Relaxed structures: P-31c Ti3O(0001) on F-43m AlSb(111)A

3 cells of Ti3O(0001) on 4 of AlSb(111)A, with [01-10] along [10-1]; the film is strained by −1.8% and −1.8% in the plane and +1.2% along its normal. The learned potential PET-MAD placed the film on the substrate, for up to three pairs of terminations. DFT then relaxed up to 6 Å on each side of the interface, with the rest of the substrate held and the rest of the film rigid, and the same atoms of each slab alone.

The interface (28 Al, 18 O, 28 Sb and 54 Ti atoms), relaxed in r2SCAN+rVV10:
128
Lattice="8.7189 0 0 -4.3594 7.5508 0 0 0 51.2" pbc="T T F"
Al 0.002 5.039 6.745
Sb 4.36 2.517 7.481
Sb 0.002 2.628 7.856
Sb -2.088 6.24 7.858
Sb 2.092 6.245 7.855
Al 0.003 0.008 8.413
Al 4.361 0.185 8.736
Al 2.34 3.688 8.731
Al 6.38 3.685 8.731
Sb 0.001 0 11.188
Sb 4.36 0.008 11.385
Sb 2.188 3.77 11.381
Sb 6.532 3.77 11.381
Al 2.18 1.258 12.207
Al 6.539 1.258 12.207
Al 0 5.034 12.207
Al 4.359 5.034 12.207
Sb 2.18 1.258 14.877
Sb 6.539 1.258 14.877
Sb 0 5.034 14.877
Sb 4.359 5.034 14.877
Al 0 2.517 15.767
Al 4.359 2.517 15.767
Al -2.18 6.292 15.767
Al 2.18 6.292 15.767
Sb 0 2.517 18.436
Sb 4.359 2.517 18.436
Sb -2.18 6.292 18.436
Sb 2.18 6.292 18.436
Al 0 0 19.326
Al 4.359 0 19.326
Al -2.18 3.775 19.326
Al 2.18 3.775 19.326
Sb 0 0 21.996
Sb 4.359 0 21.996
Sb -2.18 3.775 21.996
Sb 2.18 3.775 21.996
Al 2.18 1.258 22.886
Al 6.539 1.258 22.886
Al 0 5.034 22.886
Al 4.359 5.034 22.886
Sb 2.095 1.214 25.53
Sb 6.626 1.202 25.527
Sb 4.35 5.128 25.531
Sb -0.016 5.034 25.663
Al 4.361 2.515 25.87
Al -0.004 2.515 26.593
Al -2.196 6.298 26.595
Al 2.167 6.287 26.59
Sb 4.365 2.509 28.427
Sb -0.007 2.257 29.332
Sb -2.418 6.418 29.332
Sb 2.388 6.409 29.329
Al 4.338 0.162 29.59
Al 2.32 3.671 29.572
Al 6.381 3.697 29.587
Ti 0.002 5.043 31.264
Ti 8.703 0.007 31.446
Ti 4.359 2.511 31.509
Ti 2.916 0.005 31.839
Ti 5.784 0.013 31.835
Ti 1.483 2.544 31.842
Ti 7.242 2.545 31.839
Ti 2.912 4.978 31.832
Ti 5.817 5 31.845
Ti 1.428 0.793 33.944
Ti 7.293 0.798 33.944
Ti -0.001 3.423 33.922
Ti -1.427 5.826 33.932
Ti 1.437 5.818 33.918
Ti 4.361 5.933 33.929
Ti 4.357 0.879 33.99
Ti 2.934 3.308 33.995
Ti 5.791 3.307 33.993
O 2.874 1.64 35.245
O 5.839 1.636 35.241
O -1.469 4.171 35.231
O 1.466 4.168 35.226
O -2.889 6.677 35.223
O 2.884 6.679 35.221
Ti 1.457 2.497 36.504
Ti 4.355 2.451 36.508
Ti 7.251 2.503 36.504
Ti -0.004 4.982 36.496
Ti 2.89 5.02 36.5
Ti 5.818 5.014 36.499
Ti -1.479 7.531 36.506
Ti 1.468 7.523 36.505
Ti 4.353 7.489 36.492
Ti 1.442 0.796 38.726
Ti 4.385 0.798 38.724
Ti 7.27 0.827 38.726
Ti 0.025 3.314 38.724
Ti 2.91 3.344 38.726
Ti 5.801 3.313 38.726
Ti 1.442 5.83 38.726
Ti 4.385 5.831 38.724
Ti -1.449 5.861 38.726
O 0.007 1.646 39.997
O 5.817 1.645 40.006
O 1.457 4.162 40.006
O 4.366 4.163 39.997
O -2.902 6.679 40.006
O 0.007 6.68 39.997
Ti 1.445 2.49 41.259
Ti 4.376 2.495 41.254
Ti 7.275 2.468 41.255
Ti 0.017 5.012 41.254
Ti 2.915 4.985 41.255
Ti 5.805 5.007 41.259
Ti -4.343 7.529 41.254
Ti -1.444 7.502 41.255
Ti 1.445 7.524 41.259
Ti 1.507 0.782 43.525
Ti 7.227 0.784 43.527
Ti 4.363 0.861 43.524
Ti 2.867 3.301 43.527
Ti 5.867 3.299 43.525
Ti 0.003 3.378 43.524
Ti -1.492 5.818 43.527
Ti 1.507 5.816 43.525
Ti 4.363 5.894 43.524
O 2.911 1.648 44.495
O 5.817 1.645 44.49
O -1.448 4.165 44.495
O 1.458 4.162 44.49
O -2.902 6.679 44.49
O 2.911 6.682 44.495

The slab of F-43m AlSb(111)A alone (28 Al and 28 Sb atoms), relaxed in r2SCAN+rVV10:
56
Lattice="8.7189 0 0 -4.3594 7.5508 0 0 0 35.84" pbc="T T F"
Al 0.002 5.039 6.698
Sb 4.36 2.517 7.434
Sb 0.002 2.628 7.809
Sb -2.088 6.24 7.812
Sb 2.092 6.245 7.808
Al 0.003 0.008 8.367
Al 4.361 0.185 8.689
Al 2.34 3.688 8.684
Al 6.38 3.685 8.684
Sb 0.001 0 11.141
Sb 4.36 0.008 11.338
Sb 2.188 3.77 11.334
Sb 6.532 3.77 11.334
Al 2.18 1.258 12.161
Al 6.539 1.258 12.161
Al 0 5.034 12.161
Al 4.359 5.034 12.161
Sb 2.18 1.258 14.83
Sb 6.539 1.258 14.83
Sb 0 5.034 14.83
Sb 4.359 5.034 14.83
Al 0 2.517 15.72
Al 4.359 2.517 15.72
Al -2.18 6.292 15.72
Al 2.18 6.292 15.72
Sb 0 2.517 18.39
Sb 4.359 2.517 18.39
Sb -2.18 6.292 18.39
Sb 2.18 6.292 18.39
Al 0 0 19.28
Al 4.359 0 19.28
Al -2.18 3.775 19.28
Al 2.18 3.775 19.28
Sb 0 0 21.949
Sb 4.359 0 21.949
Sb -2.18 3.775 21.949
Sb 2.18 3.775 21.949
Al 2.18 1.258 22.839
Al 6.539 1.258 22.839
Al 0 5.034 22.839
Al 4.359 5.034 22.839
Sb 2.161 1.248 25.499
Sb 6.55 1.246 25.5
Sb -0.008 5.033 25.519
Sb 4.354 5.046 25.499
Al 4.355 2.513 26.339
Al -0.005 2.51 26.453
Al -2.194 6.294 26.463
Al 2.178 6.29 26.454
Sb 0 2.198 29.143
Sb 4.363 2.502 29.061
Al -2.018 3.878 29.111
Al 2.015 3.855 29.115
Sb 2.443 6.428 29.146
Al -0.02 7.339 29.11
Sb -2.498 6.463 29.154

The strained slab of P-31c Ti3O(0001) alone (18 O and 54 Ti atoms), relaxed in r2SCAN+rVV10:
72
Lattice="8.7189 0 0 -4.3594 7.5508 0 0 0 25.92" pbc="T T F"
Ti 1.423 2.48 6.587
Ti 4.34 2.509 6.591
Ti 7.257 2.489 6.585
Ti -0.019 5.025 6.591
Ti 2.897 5.006 6.585
Ti 5.782 4.998 6.587
Ti -1.462 7.523 6.585
Ti 1.423 7.514 6.587
Ti 4.34 7.542 6.591
Ti 1.479 0.79 8.78
Ti 4.355 0.834 8.778
Ti 7.234 0.792 8.778
Ti 2.875 3.309 8.778
Ti 5.838 3.307 8.78
Ti -0.004 3.35 8.779
Ti -1.484 5.826 8.779
Ti 1.479 5.824 8.78
Ti 4.355 5.867 8.779
O 2.902 1.647 10.063
O 5.806 1.646 10.061
O -1.457 4.164 10.063
O 1.446 4.163 10.061
O -2.913 6.68 10.061
O 2.902 6.681 10.063
Ti 1.467 2.495 11.336
Ti 4.352 2.467 11.335
Ti 7.241 2.498 11.335
Ti -2.892 5.012 11.336
Ti -0.008 4.984 11.335
Ti 2.882 5.015 11.335
Ti -1.477 7.532 11.335
Ti 1.467 7.529 11.336
Ti 4.352 7.501 11.335
Ti 1.435 0.793 13.559
Ti 4.378 0.795 13.558
Ti 7.263 0.824 13.559
Ti 0.018 3.312 13.558
Ti 2.903 3.341 13.559
Ti 5.794 3.31 13.559
Ti 1.435 5.827 13.559
Ti 4.378 5.829 13.558
Ti -1.456 5.858 13.559
O 0 1.643 14.83
O 5.81 1.642 14.84
O 1.45 4.159 14.84
O 4.359 4.16 14.83
O -2.909 6.676 14.84
O 0 6.677 14.83
Ti 1.438 2.487 16.093
Ti 4.369 2.492 16.087
Ti 7.268 2.465 16.088
Ti 0.01 5.009 16.087
Ti 2.908 4.982 16.088
Ti 5.798 5.004 16.093
Ti -1.451 7.499 16.088
Ti 1.438 7.521 16.093
Ti 4.369 7.526 16.087
Ti 1.5 0.78 18.359
Ti 7.22 0.781 18.36
Ti 4.356 0.858 18.358
Ti 2.861 3.298 18.36
Ti 5.86 3.296 18.359
Ti -0.003 3.375 18.358
Ti -1.499 5.815 18.36
Ti 1.5 5.813 18.359
Ti 4.356 5.892 18.358
O 2.904 1.645 19.329
O 5.81 1.642 19.324
O -1.455 4.162 19.329
O 1.451 4.159 19.324
O -2.909 6.676 19.324
O 2.904 6.679 19.329

The interface (28 Al, 18 O, 28 Sb and 54 Ti atoms), relaxed in r2SCAN+rVV10:
128
Lattice="8.7189 0 0 -4.3594 7.5508 0 0 0 51.84" pbc="T T F"
Sb 4.359 2.458 6.634
Sb -2.126 6.327 6.638
Sb 2.126 6.329 6.641
Al 4.357 0.007 7.802
Al 2.756 4.11 7.873
Al 5.966 4.109 7.875
Al 4.362 6.901 7.874
Sb 0.003 0.021 10.463
Sb 4.361 0.006 10.481
Sb -2.167 3.775 10.464
Sb 2.175 3.778 10.464
Al 2.193 1.262 11.351
Al 6.529 1.259 11.351
Al 4.364 5.043 11.361
Al 0.002 5.053 11.35
Sb 2.18 1.258 14.03
Sb 6.539 1.258 14.03
Sb 0 5.034 14.03
Sb 4.359 5.034 14.03
Al 0 2.517 14.92
Al 4.359 2.517 14.92
Al -2.18 6.292 14.92
Al 2.18 6.292 14.92
Sb 0 2.517 17.589
Sb 4.359 2.517 17.589
Sb -2.18 6.292 17.589
Sb 2.18 6.292 17.589
Al 0 0 18.479
Al 4.359 0 18.479
Al -2.18 3.775 18.479
Al 2.18 3.775 18.479
Sb 0 0 21.149
Sb 4.359 0 21.149
Sb -2.18 3.775 21.149
Sb 2.18 3.775 21.149
Al 2.18 1.258 22.039
Al 6.539 1.258 22.039
Al 0 5.034 22.039
Al 4.359 5.034 22.039
Sb 2.18 1.258 24.708
Sb 6.539 1.258 24.708
Sb 0 5.034 24.708
Sb 4.359 5.034 24.708
Al -2.181 6.293 25.242
Al -0.07 2.48 25.66
Al 4.428 2.478 25.655
Al 2.177 6.372 25.663
Al 2.185 3.777 28.181
Sb 4.516 2.434 28.29
Sb -0.146 2.453 28.296
Sb 2.161 6.457 28.3
Al 4.621 0.161 29.929
Al 8.43 0.171 29.917
Al 6.541 3.48 29.922
Sb -2.188 6.305 30.051
Sb 2.204 3.763 30.716
Ti -0.726 2.115 32.324
Ti 5.064 2.106 32.318
Ti 2.201 7.15 32.324
Ti -2.162 4.641 32.447
Ti -3.63 7.128 32.438
Ti -0.742 7.133 32.451
Ti 2.173 1.923 32.599
Ti 0.6 4.723 32.578
Ti 3.798 4.701 32.595
Ti 5.12 0.404 34.611
Ti 8.015 0.455 34.619
Ti 6.513 2.931 34.612
Ti 0.747 2.931 34.672
Ti 3.649 2.958 34.681
Ti 2.178 5.462 34.673
Ti 2.177 0.387 34.759
Ti -0.734 5.48 34.764
Ti 5.141 5.468 34.755
O 6.551 1.267 35.906
O 0.72 1.284 35.958
O 2.189 3.785 35.959
O 5.091 3.762 35.956
O -2.165 6.298 36.019
O 0.761 6.306 35.956
Ti -0.73 2.097 37.217
Ti 2.163 2.125 37.241
Ti 5.114 2.101 37.217
Ti -2.195 4.623 37.238
Ti 0.767 4.637 37.241
Ti 3.64 4.593 37.239
Ti -0.704 7.122 37.236
Ti -3.609 7.161 37.236
Ti 2.185 7.159 37.217
Ti 2.195 0.444 39.457
Ti 5.086 0.413 39.457
Ti 8.029 0.415 39.456
Ti 0.727 2.93 39.457
Ti 3.669 2.932 39.456
Ti 6.554 2.961 39.457
Ti -0.69 5.449 39.456
Ti 5.086 5.447 39.457
Ti 2.195 5.478 39.457
O 0.742 1.262 40.738
O 3.651 1.264 40.728
O -0.708 3.78 40.728
O 5.102 3.779 40.738
O 0.742 6.296 40.738
O 3.651 6.297 40.728
Ti -0.698 2.112 41.985
Ti 2.2 2.085 41.986
Ti 5.09 2.107 41.991
Ti -2.159 4.602 41.986
Ti 0.73 4.624 41.991
Ti 3.661 4.629 41.985
Ti -3.629 7.141 41.991
Ti -0.698 7.146 41.985
Ti 2.2 7.119 41.986
Ti 2.152 0.401 44.258
Ti 5.152 0.4 44.257
Ti 8.007 0.478 44.256
Ti 0.792 2.917 44.257
Ti 6.512 2.918 44.258
Ti 3.648 2.995 44.256
Ti 2.152 5.435 44.258
Ti 5.152 5.433 44.257
Ti -0.712 5.512 44.256
O 0.743 1.262 45.222
O 6.556 1.265 45.227
O 2.196 3.782 45.227
O 5.102 3.779 45.222
O -2.163 6.299 45.227
O 0.743 6.296 45.222

The slab of F-43m AlSb(111)A alone (28 Al and 28 Sb atoms), relaxed in r2SCAN+rVV10:
56
Lattice="8.7189 0 0 -4.3594 7.5508 0 0 0 38.4" pbc="T T F"
Sb 4.359 2.458 6.943
Sb -2.126 6.327 6.948
Sb 2.126 6.329 6.95
Al 4.357 0.007 8.111
Al 2.756 4.11 8.182
Al 5.966 4.109 8.184
Al 4.362 6.901 8.184
Sb 0.003 0.021 10.773
Sb 4.361 0.006 10.79
Sb -2.167 3.775 10.774
Sb 2.175 3.778 10.773
Al 2.193 1.262 11.66
Al 6.529 1.259 11.66
Al 4.364 5.043 11.67
Al 0.002 5.053 11.659
Sb 2.18 1.258 14.339
Sb 6.539 1.258 14.339
Sb 0 5.034 14.339
Sb 4.359 5.034 14.339
Al 0 2.517 15.229
Al 4.359 2.517 15.229
Al -2.18 6.292 15.229
Al 2.18 6.292 15.229
Sb 0 2.517 17.898
Sb 4.359 2.517 17.898
Sb -2.18 6.292 17.898
Sb 2.18 6.292 17.898
Al 0 0 18.788
Al 4.359 0 18.788
Al -2.18 3.775 18.788
Al 2.18 3.775 18.788
Sb 0 0 21.458
Sb 4.359 0 21.458
Sb -2.18 3.775 21.458
Sb 2.18 3.775 21.458
Al 2.18 1.258 22.348
Al 6.539 1.258 22.348
Al 0 5.034 22.348
Al 4.359 5.034 22.348
Sb 2.18 1.258 25.017
Sb 6.539 1.258 25.017
Sb 0 5.034 25.017
Sb 4.359 5.034 25.017
Al -0.001 2.518 25.46
Al 4.357 2.549 26.039
Al -2.209 6.278 26.04
Al 2.206 6.277 26.035
Sb -0.012 2.522 27.961
Sb 4.344 2.636 28.831
Sb -2.291 6.245 28.831
Sb 2.263 6.243 28.83
Al 4.343 0.008 28.964
Al -0.022 0.454 29.602
Al -1.797 3.553 29.604
Al 1.774 3.565 29.603
Sb -0.014 2.523 31.535

The interface (28 Al, 18 O, 28 Sb and 54 Ti atoms), relaxed in r2SCAN+rVV10:
128
Lattice="8.7189 0 0 -4.3594 7.5508 0 0 0 51.2" pbc="T T F"
Al 0.002 5.039 6.805
Sb 4.36 2.517 7.541
Sb 0.002 2.628 7.915
Sb -2.088 6.24 7.918
Sb 2.092 6.245 7.915
Al 0.003 0.008 8.473
Al 4.361 0.185 8.796
Al 2.34 3.688 8.791
Al 6.38 3.685 8.791
Sb 0.001 0 11.248
Sb 4.36 0.008 11.445
Sb 2.188 3.77 11.441
Sb 6.532 3.77 11.441
Al 2.18 1.258 12.267
Al 6.539 1.258 12.267
Al 0 5.034 12.267
Al 4.359 5.034 12.267
Sb 2.18 1.258 14.937
Sb 6.539 1.258 14.937
Sb 0 5.034 14.937
Sb 4.359 5.034 14.937
Al 0 2.517 15.827
Al 4.359 2.517 15.827
Al -2.18 6.292 15.827
Al 2.18 6.292 15.827
Sb 0 2.517 18.497
Sb 4.359 2.517 18.497
Sb -2.18 6.292 18.497
Sb 2.18 6.292 18.497
Al 0 0 19.386
Al 4.359 0 19.386
Al -2.18 3.775 19.386
Al 2.18 3.775 19.386
Sb 0 0 22.056
Sb 4.359 0 22.056
Sb -2.18 3.775 22.056
Sb 2.18 3.775 22.056
Al 2.18 1.258 22.946
Al 6.539 1.258 22.946
Al 0 5.034 22.946
Al 4.359 5.034 22.946
Sb 6.501 1.12 25.585
Sb 2.053 1.332 25.608
Sb 4.447 5.079 25.597
Sb -0.013 5.035 25.67
Al 4.343 2.507 26.37
Al -0.169 2.543 26.611
Al 2.201 6.171 26.641
Al -2.115 6.382 26.614
Al 2.83 0.286 28.836
Al 7.12 2.416 28.819
Al 3.092 4.884 28.823
Sb 4.421 2.483 29.145
Sb -2.835 5.256 29.162
Sb 1.67 7.394 29.235
Sb 1.281 2.592 29.262
O 2.946 0.011 30.618
O -1.436 2.536 30.605
O 2.921 5.013 30.614
Ti 4.373 0.826 31.695
Ti 1.495 0.853 31.687
Ti 7.293 0.856 31.688
Ti 0.001 3.347 31.708
Ti 2.923 3.384 31.711
Ti 5.867 3.366 31.681
Ti -1.466 5.903 31.693
Ti 1.5 5.87 31.701
Ti 4.353 5.898 31.671
Ti 0.045 1.67 33.899
Ti 2.925 1.7 33.897
Ti 5.818 1.674 33.889
Ti -1.436 4.219 33.907
Ti 1.457 4.193 33.916
Ti 4.41 4.192 33.882
Ti -2.908 6.71 33.898
Ti 0.041 6.703 33.899
Ti 2.925 6.735 33.904
O 0.017 0.006 35.169
O 5.829 0.011 35.173
O 1.477 2.52 35.174
O 4.378 2.524 35.164
O -2.891 5.04 35.172
O 0.016 5.041 35.174
Ti 7.284 0.828 36.443
Ti 1.451 0.855 36.446
Ti 4.391 0.858 36.44
Ti 2.924 3.345 36.443
Ti 0.032 3.375 36.44
Ti 5.81 3.372 36.446
Ti -1.435 5.862 36.443
Ti 1.451 5.889 36.446
Ti 4.391 5.892 36.44
Ti 0.001 1.674 38.678
Ti 2.944 1.676 38.676
Ti 5.829 1.706 38.677
Ti -1.416 4.193 38.676
Ti 1.469 4.223 38.677
Ti 4.36 4.191 38.678
Ti -2.89 6.74 38.677
Ti 0.001 6.708 38.678
Ti 2.944 6.71 38.676
O 2.925 0.008 39.946
O -1.434 2.525 39.946
O 2.925 5.042 39.946
O 0.016 0.006 39.957
O 4.375 2.523 39.957
O 0.016 5.04 39.957
Ti 1.471 0.829 41.203
Ti 4.366 0.853 41.207
Ti 7.296 0.854 41.204
Ti 5.831 3.346 41.203
Ti 0.006 3.37 41.207
Ti 2.936 3.37 41.204
Ti -1.423 5.888 41.204
Ti 1.471 5.863 41.203
Ti 4.366 5.887 41.207
Ti 0.022 1.64 43.428
Ti 2.966 1.707 43.428
Ti 5.792 1.709 43.425
Ti -1.393 4.224 43.428
Ti 1.432 4.226 43.425
Ti 4.381 4.157 43.428
Ti -2.927 6.742 43.425
Ti 0.022 6.673 43.428
Ti 2.966 6.741 43.428
O 0.02 0.007 44.448
O 4.379 2.524 44.448
O 0.02 5.04 44.448

The strained slab of P-31c Ti3O(0001) alone (18 O and 54 Ti atoms), relaxed in r2SCAN+rVV10:
72
Lattice="8.7189 0 0 -4.3594 7.5508 0 0 0 26.88" pbc="T T F"
O 2.917 0.001 6.562
O -1.442 2.518 6.562
O 2.917 5.035 6.562
Ti 1.496 0.826 7.564
Ti 4.338 0.826 7.561
Ti 7.268 0.875 7.561
Ti -0.021 3.343 7.561
Ti 5.856 3.343 7.564
Ti 2.909 3.392 7.561
Ti -1.451 5.909 7.561
Ti 1.497 5.86 7.564
Ti 4.338 5.859 7.561
Ti 0.026 1.671 9.772
Ti 2.912 1.695 9.775
Ti 5.805 1.675 9.776
Ti -1.447 4.212 9.775
Ti 1.445 4.192 9.776
Ti 4.386 4.188 9.772
Ti -2.914 6.709 9.776
Ti 0.026 6.705 9.772
Ti 2.912 6.729 9.775
O 0.006 0.005 11.051
O 5.821 0.002 11.053
O 1.461 2.519 11.054
O 4.365 2.522 11.051
O -2.898 5.036 11.054
O 0.006 5.039 11.051
Ti 7.274 0.824 12.323
Ti 1.441 0.851 12.326
Ti 4.381 0.854 12.32
Ti 2.914 3.341 12.323
Ti 0.022 3.371 12.32
Ti 5.8 3.368 12.326
Ti -1.445 5.858 12.323
Ti 1.441 5.885 12.326
Ti 4.381 5.888 12.32
Ti -0.009 1.671 14.558
Ti 2.934 1.672 14.556
Ti 5.819 1.702 14.557
Ti -1.426 4.189 14.556
Ti 1.46 4.219 14.557
Ti 4.351 4.188 14.558
Ti -2.9 6.736 14.557
Ti -0.009 6.705 14.558
Ti 2.934 6.706 14.556
O 0.006 0.003 15.838
O 2.915 0.004 15.827
O -1.444 2.521 15.827
O 4.365 2.52 15.838
O 0.006 5.037 15.838
O 2.915 5.038 15.827
Ti 1.461 0.826 17.084
Ti 4.356 0.85 17.087
Ti 7.286 0.85 17.084
Ti 5.821 3.343 17.084
Ti -0.004 3.366 17.087
Ti 2.926 3.367 17.084
Ti -1.433 5.884 17.084
Ti 1.461 5.86 17.084
Ti 4.356 5.883 17.087
Ti 0.012 1.636 19.308
Ti 2.956 1.703 19.308
Ti 5.782 1.705 19.305
Ti -1.403 4.22 19.308
Ti 1.422 4.222 19.305
Ti 4.371 4.153 19.308
Ti -2.937 6.739 19.305
Ti 0.012 6.67 19.308
Ti 2.956 6.737 19.308
O 0.01 0.003 20.328
O 4.37 2.52 20.328
O 0.01 5.037 20.328
